Relaxed crystal structures

Ag2MgGeO4 (I-4), relaxed in r2SCAN+rVV10:
{"group": "I-4", "cell": {"a": 5.043, "c": 8.524}, "sites": [["Ag", "2a", 0, 0, 0], ["Ag", "2c", 0, 0.5, 0.25], ["Mg", "2b", 0, 0, 0.5], ["Ge", "2d", 0, 0.5, 0.75], ["O", "8g", 0.1637, 0.2663, 0.6321]]}

Ag2MgGeO4 (Pc), relaxed in r2SCAN+rVV10:
{"group": "Pn", "cell": {"a": 7.062, "b": 5.513, "c": 5.579, "beta": 89.87}, "sites": [["Ag", "2a", 0.125, 0.1851, 0.5], ["Ag", "2a", 0.3403, 0.6921, 0.4952], ["Mg", "2a", 0.1049, 0.8238, -0.009], ["Ge", "2a", 0.3558, 0.3263, -0.0085], ["O", "2a", 0.1488, 0.1645, 0.9188], ["O", "2a", 0.3291, 0.6339, 0.9184], ["O", "2a", 0.0489, 0.7894, 0.3298], ["O", "2a", 0.8972, 0.7056, 0.7992]]}

Ag4Hg3Sn2Se9 (Cm), relaxed in r2SCAN+rVV10:
{"group": "Cm", "cell": {"a": 7.469, "b": 12.853, "c": 10.465, "beta": 90.44}, "sites": [["Sn", "2a", 0, 0, 0], ["Ag", "4b", -0.0029, 0.3299, 0.0118], ["Sn", "2a", 0.3252, 0, 0.3365], ["Ag", "4b", 0.3038, 0.336, 0.3312], ["Hg", "2a", 0.6751, 0, 0.6846], ["Hg", "4b", 0.6286, 0.3292, 0.6709], ["Se", "2a", -0.0112, 0, 0.2516], ["Se", "4b", -0.0306, 0.3342, 0.2607], ["Se", "2a", 0.3147, 0, 0.5849], ["Se", "4b", 0.3038, 0.3322, 0.5818], ["Se", "2a", 0.6673, 0, 0.9393], ["Se", "4b", 0.6617, 0.3361, 0.9264]]}

Ag2AlBSe4 (I-4), relaxed in r2SCAN+rVV10:
{"group": "I-4", "cell": {"a": 5.847, "c": 10.079}, "sites": [["Ag", "2a", 0, 0, 0], ["Ag", "2c", 0, 0.5, 0.25], ["Al", "2b", 0, 0, 0.5], ["B", "2d", 0, 0.5, 0.75], ["Se", "8g", 0.1919, 0.2773, 0.635]]}
